Relaxed surfaces of PdV2Au2 (C2/m)

Miller indices refer to the conventional cell with roughly a = 8.9 Å, b = 3.8 Å, c = 6.3 Å, beta = 135.0°. A slab's termination, or an adsorbate's site, needn't be the most stable one. Unless it was free, the lattice is the bulk crystal's, which may come from another functional.

A (31-1) slab (20 Au, 10 Pd and 20 V atoms), relaxed in r2SCAN:
50
Lattice="7.3948 0 0 2.974 9.2481 0 0 0 23.8785" pbc="T T F"
Au 3.557 2.206 7.244
Au 5.044 6.83 7.244
Au 1.393 0.306 7.322
Au 2.88 4.93 7.322
Pd 6.161 1.203 7.356
V 8.287 3.045 7.412
V 5.561 4.103 7.359
Pd 7.648 5.827 7.356
V 9.774 7.669 7.412
V 7.048 8.727 7.359
V 7.121 0.131 9.546
V 8.608 4.755 9.546
Au 6.568 2.876 9.588
Au 8.055 7.5 9.588
Au 4.412 0.972 9.698
Pd 1.785 1.905 9.664
V 3.838 3.742 9.67
Au 5.899 5.596 9.698
Pd 3.272 6.529 9.664
V 5.325 8.366 9.67
V 2.768 0.728 11.901
Pd 4.83 2.563 11.939
Au 2.204 3.52 11.889
V 4.255 5.352 11.901
Pd 6.317 7.187 11.939
Au 3.691 8.144 11.889
Au 7.456 1.606 11.99
V 6.893 4.398 11.977
Au 8.943 6.23 11.99
V 8.38 9.022 11.977
V 5.823 1.384 14.209
Pd 7.875 3.22 14.214
Au 5.249 4.154 14.181
V 7.31 6.008 14.209
Pd 9.362 7.844 14.214
Au 6.736 8.778 14.181
V 1.053 0.37 14.332
Au 3.092 2.249 14.291
V 2.54 4.994 14.332
Au 4.579 6.873 14.291
V 4.1 1.022 16.519
V 1.373 2.081 16.466
Pd 3.5 3.922 16.522
V 5.587 5.646 16.519
V 2.86 6.705 16.466
Pd 4.987 8.546 16.522
Au 6.781 0.195 16.556
Au 6.104 2.92 16.634
Au 8.268 4.819 16.556
Au 7.591 7.544 16.634

A (11-2) slab (12 Au, 6 Pd and 12 V atoms), relaxed in r2SCAN:
30
Lattice="4.9577 0 0 -2.3331 6.9454 0 0 0 26.0691" pbc="T T F"
Au -0.674 4.022 7.243
Au -0.56 6.895 7.207
V 1.798 2.725 7.33
Pd 1.841 5.402 7.336
V 4.222 1.261 7.458
V 0.364 5.455 9.528
Pd 2.713 1.244 9.628
Au 0.299 2.672 9.616
V 2.74 3.99 9.58
Au -2.154 6.758 9.624
V 1.188 1.266 11.879
Au 3.611 2.592 11.911
Pd 1.211 4.029 11.877
Au -1.2 5.436 11.873
V 1.223 6.753 11.915
Au -0.4 1.231 14.158
V 2.023 2.556 14.19
V -0.344 4.015 14.155
Au 2.079 5.332 14.196
Pd -0.332 6.739 14.192
Pd 0.498 2.578 16.441
Au 3.032 4.009 16.445
Au 2.912 1.151 16.453
V 0.515 5.313 16.541
V -1.861 6.778 16.49
V 3.947 2.562 18.612
V 1.414 1.097 18.74
Pd -0.963 5.366 18.733
Au 1.552 6.745 18.826
Au 1.438 3.873 18.862

A (31-2) slab (12 Au, 6 Pd and 12 V atoms, net moment 3.8 μB), relaxed in r2SCAN with the first 12 atoms held:
30
Lattice="4.8634 0 0 -2.386 6.9992 0 0 0 27.9525" pbc="T T F"
Au -0.741 4.785 11.402
V 0.808 2.454 11.915
V 2.5 0.244 12.326
Au 1.662 4.912 12.839
Pd 3.308 2.699 13.279
Au 0.089 0.485 13.72
V -0.748 5.153 14.233
V 0.944 2.943 14.644
Au 2.493 0.612 15.157
Pd 1.752 5.397 15.597
Au 3.397 3.183 16.037
V 0.082 0.852 16.55
Au 1.732 0.034 7.329
V 1.916 5.636 8.046
Au 1.818 2.794 8.106
V 4.329 1.374 8.243
Pd -0.592 4.269 8.625
V 0.086 6.739 9.692
V 1.712 4.485 10.126
Au 3.244 2.221 10.55
Pd 0.032 0.001 10.746
V -0.62 5.645 16.973
Au 0.929 3.319 17.459
Pd 2.623 1.112 17.89
Au 1.85 5.886 18.396
V 3.347 3.574 18.849
V 0.293 1.345 19.316
Au -0.606 6.034 19.749
Pd 0.883 3.751 20.183
Au 2.68 1.712 20.628

A (11-1) slab (16 Au, 8 Pd and 16 V atoms), relaxed in r2SCAN:
40
Lattice="4.9577 0 0 -1.6211 9.5783 0 0 0 27.2098" pbc="T T F"
V 4.151 2.409 7.547
V 3.34 7.198 7.547
Au 1.627 3.54 7.949
Au 0.816 8.329 7.949
Pd 4.119 4.784 8.607
Pd 3.308 9.573 8.607
Au 2.494 1.215 9.266
Au 1.684 6.004 9.266
V 0.028 2.382 9.966
V -0.783 7.172 9.966
V 2.612 3.689 10.601
V 1.802 8.478 10.601
Au 0.894 0.046 11.29
Au 0.083 4.836 11.29
Pd 3.433 1.323 11.933
Pd 2.623 6.112 11.933
Au 1.029 2.573 12.625
Au 0.218 7.362 12.625
V 3.45 3.712 13.256
V 2.639 8.501 13.256
V 1.898 0.218 13.954
V 1.087 5.007 13.954
Au 4.319 1.356 14.585
Au 3.508 6.146 14.585
Pd 1.914 2.606 15.277
Pd 1.104 7.395 15.277
Au -0.504 3.883 15.92
Au -1.315 8.672 15.92
V 2.736 0.24 16.609
V 1.925 5.03 16.609
V 0.362 1.547 17.243
V -0.449 6.336 17.243
Au 2.853 2.715 17.943
Au 2.043 7.504 17.943
Pd 0.418 3.935 18.603
Pd -0.392 8.724 18.603
Au 3.721 0.389 19.261
Au 2.91 5.178 19.261
V 1.197 1.521 19.663
V 0.386 6.31 19.663
